Relaxed structures: Fm-3m ScSb(100) on Pm-3m ScPt(110)

8 cells of ScSb(100) on 9 of ScPt(110), with [011] along [1-1-2]; the film is strained by +2.7% and −3.2% in the plane and +0.4% along its normal. The learned potential PET-MAD placed the film on the substrate, for up to three pairs of terminations. DFT then relaxed up to 6 Å on each side of the interface, with the rest of the substrate held and the rest of the film rigid, and the same atoms of each slab alone.

The interface (45 Pt, 32 Sb and 77 Sc atoms), relaxed in r2SCAN+rVV10:
154
Lattice="-6.5641 4.6415 0 -9.8462 -13.9246 0 0 0 34.56" pbc="T T F"
Sc -13.125 -9.292 6.9
Sc -9.843 -9.292 6.9
Sc -13.125 -4.651 6.9
Sc -9.843 -4.651 6.9
Sc -6.561 -4.651 6.9
Sc -9.843 -0.009 6.9
Sc -6.561 -0.009 6.9
Sc -3.279 -0.009 6.9
Sc -6.561 4.632 6.9
Pt -11.487 -11.616 7.157
Pt -14.769 -6.974 7.157
Pt -11.487 -6.974 7.157
Pt -8.205 -6.974 7.157
Pt -11.487 -2.333 7.157
Pt -8.205 -2.333 7.157
Pt -4.923 -2.333 7.157
Pt -8.205 2.309 7.157
Pt -4.923 2.309 7.157
Sc -9.847 -11.614 9.246
Pt -14.773 -9.294 9.201
Pt -11.491 -9.294 9.201
Pt -8.209 -9.294 9.201
Sc -13.129 -6.972 9.246
Sc -9.847 -6.972 9.246
Sc -6.565 -6.972 9.246
Pt -11.491 -4.652 9.201
Pt -8.209 -4.652 9.201
Pt -4.927 -4.652 9.201
Sc -9.847 -2.331 9.246
Sc -6.565 -2.331 9.246
Sc -3.282 -2.331 9.246
Pt -8.209 -0.011 9.201
Pt -4.927 -0.011 9.201
Pt -1.645 -0.011 9.201
Sc -6.564 2.311 9.246
Sc -3.282 2.311 9.246
Pt -11.487 -11.604 11.535
Pt -8.205 -11.604 11.535
Sc -13.128 -9.283 11.535
Sc -9.846 -9.283 11.535
Sc -6.564 -9.283 11.535
Pt -11.487 -6.962 11.535
Pt -8.205 -6.962 11.535
Pt -4.923 -6.962 11.535
Sc -9.846 -4.642 11.535
Sc -6.564 -4.641 11.535
Sc -3.282 -4.641 11.535
Pt -8.205 -2.321 11.535
Pt -4.923 -2.321 11.535
Pt -1.641 -2.321 11.535
Sc -6.564 0 11.535
Sc -3.282 0 11.535
Sc 0 0 11.535
Pt -4.923 2.321 11.535
Pt -8.239 -0.001 13.716
Pt -1.606 0.023 13.716
Sc -9.679 -11.637 13.776
Pt -11.397 -9.315 13.842
Pt -8.299 -4.587 13.844
Sc -10.012 -2.262 13.776
Sc -6.553 -2.27 13.806
Sc -3.294 2.29 13.806
Pt -14.637 -9.349 13.89
Pt -8.127 -9.34 13.871
Sc -13.038 -7.005 13.889
Sc -9.851 -6.948 13.914
Sc -6.657 -6.888 13.89
Pt -11.582 -4.53 13.881
Pt -5.05 -4.543 13.894
Sc -3.227 -2.26 13.885
Sc -6.618 2.281 13.886
Pt -4.925 0.013 13.958
Pt -11.197 -11.687 15.845
Pt -8.494 -2.215 15.845
Sc -9.698 -9.361 16.144
Pt -14.584 -7.36 16.087
Pt -11.447 -7.101 16.118
Pt -8.249 -6.811 16.121
Pt -5.106 -6.539 16.087
Sc -9.998 -4.537 16.144
Sc -3.343 -4.482 16.093
Pt -4.692 -2.129 16.134
Sc -6.712 -0.137 16.117
Sc -3.132 0.158 16.115
Pt -5.151 2.15 16.135
Sc -6.501 4.505 16.088
Sc -12.946 -9.637 16.17
Sc -6.564 -9.272 16.176
Sc -6.746 -4.263 16.172
Pt -1.636 -2.313 16.83
Sb -7.826 -10.882 18.521
Sb -11.862 -3.025 18.519
Sc -10.712 -11.575 18.631
Sb -11.257 -8.707 18.625
Sb -8.432 -5.201 18.621
Sc -8.975 -2.332 18.634
Sb -6.137 -1.802 18.576
Sb -3.704 1.819 18.577
Sc -8.278 -8.041 18.843
Sc -11.411 -5.867 18.841
Sb -0.59 -0.543 18.842
Sb -9.25 0.561 18.844
Sc -14.187 -9.197 18.974
Sc -5.5 -4.711 18.972
Sc -3.38 -1.258 18.952
Sc -6.46 1.276 18.954
Sb -10.678 -11.576 21.644
Sc -7.815 -10.991 21.645
Sc -11.87 -2.917 21.644
Sb -9.008 -2.332 21.644
Sc -11.087 -8.696 21.655
Sb -8.2 -8.112 21.71
Sb -11.485 -5.796 21.71
Sc -8.598 -5.212 21.654
Sc -6.156 -1.754 21.666
Sc -0.447 -0.561 21.724
Sc -9.393 0.578 21.725
Sc -3.684 1.77 21.666
Sb -13.971 -9.252 21.761
Sb -5.714 -4.656 21.76
Sb -3.306 -1.143 21.778
Sb -6.533 1.159 21.779
Sb -7.791 -11.015 24.583
Sb -11.073 -8.695 24.583
Sb -5.33 -7.534 24.583
Sb -8.612 -5.214 24.583
Sb -2.868 -4.053 24.583
Sb -6.15 -1.732 24.583
Sb -0.407 -0.572 24.583
Sb -3.689 1.749 24.583
Sc -10.662 -11.598 24.676
Sc -13.944 -9.277 24.676
Sc -8.201 -8.117 24.676
Sc -11.483 -5.796 24.676
Sc -5.739 -4.636 24.676
Sc -9.021 -2.315 24.676
Sc -3.278 -1.154 24.676
Sc -6.56 1.167 24.676
Sc -7.794 -11.012 27.41
Sc -11.076 -8.691 27.41
Sc -5.332 -7.531 27.41
Sc -8.614 -5.21 27.41
Sc -2.871 -4.05 27.41
Sc -6.153 -1.729 27.41
Sc -0.409 -0.568 27.41
Sc -3.691 1.752 27.41
Sb -10.664 -11.594 27.715
Sb -13.946 -9.273 27.715
Sb -8.202 -8.113 27.715
Sb -11.485 -5.792 27.715
Sb -5.741 -4.632 27.715
Sb -9.023 -2.311 27.715
Sb -3.279 -1.15 27.715
Sb -6.561 1.17 27.715

The strained slab of Fm-3m ScSb(100) alone (32 Sb and 32 Sc atoms), relaxed in r2SCAN+rVV10:
64
Lattice="-6.5641 4.6415 0 -9.8462 -13.9246 0 0 0 22.4" pbc="T T F"
Sb -7.789 -11.011 6.671
Sb -11.071 -8.69 6.671
Sb -5.328 -7.529 6.671
Sb -8.609 -5.209 6.671
Sb -2.866 -4.048 6.671
Sb -6.148 -1.727 6.671
Sb -0.405 -0.567 6.671
Sb -3.687 1.754 6.671
Sc -10.661 -11.59 6.945
Sc -13.944 -9.27 6.945
Sc -8.2 -8.11 6.945
Sc -11.482 -5.789 6.945
Sc -5.738 -4.628 6.945
Sc -9.02 -2.308 6.945
Sc -3.277 -1.148 6.945
Sc -6.558 1.174 6.945
Sc -7.789 -11.014 9.671
Sc -11.071 -8.693 9.671
Sc -5.328 -7.533 9.671
Sc -8.61 -5.212 9.671
Sc -2.866 -4.052 9.671
Sc -6.148 -1.731 9.672
Sc -0.405 -0.57 9.671
Sc -3.687 1.75 9.671
Sb -10.661 -11.594 9.796
Sb -13.943 -9.273 9.796
Sb -8.2 -8.113 9.796
Sb -11.482 -5.792 9.796
Sb -5.738 -4.632 9.796
Sb -9.02 -2.311 9.796
Sb -3.277 -1.151 9.796
Sb -6.559 1.17 9.796
Sb -11.071 -8.698 12.632
Sb -14.353 -6.377 12.632
Sb -8.609 -5.217 12.632
Sb -11.891 -2.896 12.632
Sb -6.148 -1.736 12.632
Sb -9.43 0.585 12.632
Sb -3.686 1.745 12.632
Sb -6.968 4.066 12.632
Sc -10.66 -11.601 12.725
Sc -13.942 -9.28 12.725
Sc -8.198 -8.12 12.725
Sc -11.48 -5.799 12.725
Sc -5.736 -4.639 12.725
Sc -9.019 -2.318 12.725
Sc -3.275 -1.158 12.725
Sc -6.557 1.163 12.725
Sc -7.791 -11.015 15.459
Sc -11.073 -8.694 15.459
Sc -5.33 -7.534 15.459
Sc -8.612 -5.213 15.459
Sc -2.868 -4.053 15.459
Sc -6.15 -1.732 15.459
Sc -0.407 -0.572 15.459
Sc -3.689 1.749 15.459
Sb -10.661 -11.597 15.764
Sb -13.943 -9.276 15.764
Sb -8.2 -8.116 15.764
Sb -11.482 -5.795 15.764
Sb -5.738 -4.635 15.764
Sb -9.02 -2.314 15.764
Sb -3.277 -1.154 15.764
Sb -6.559 1.167 15.764
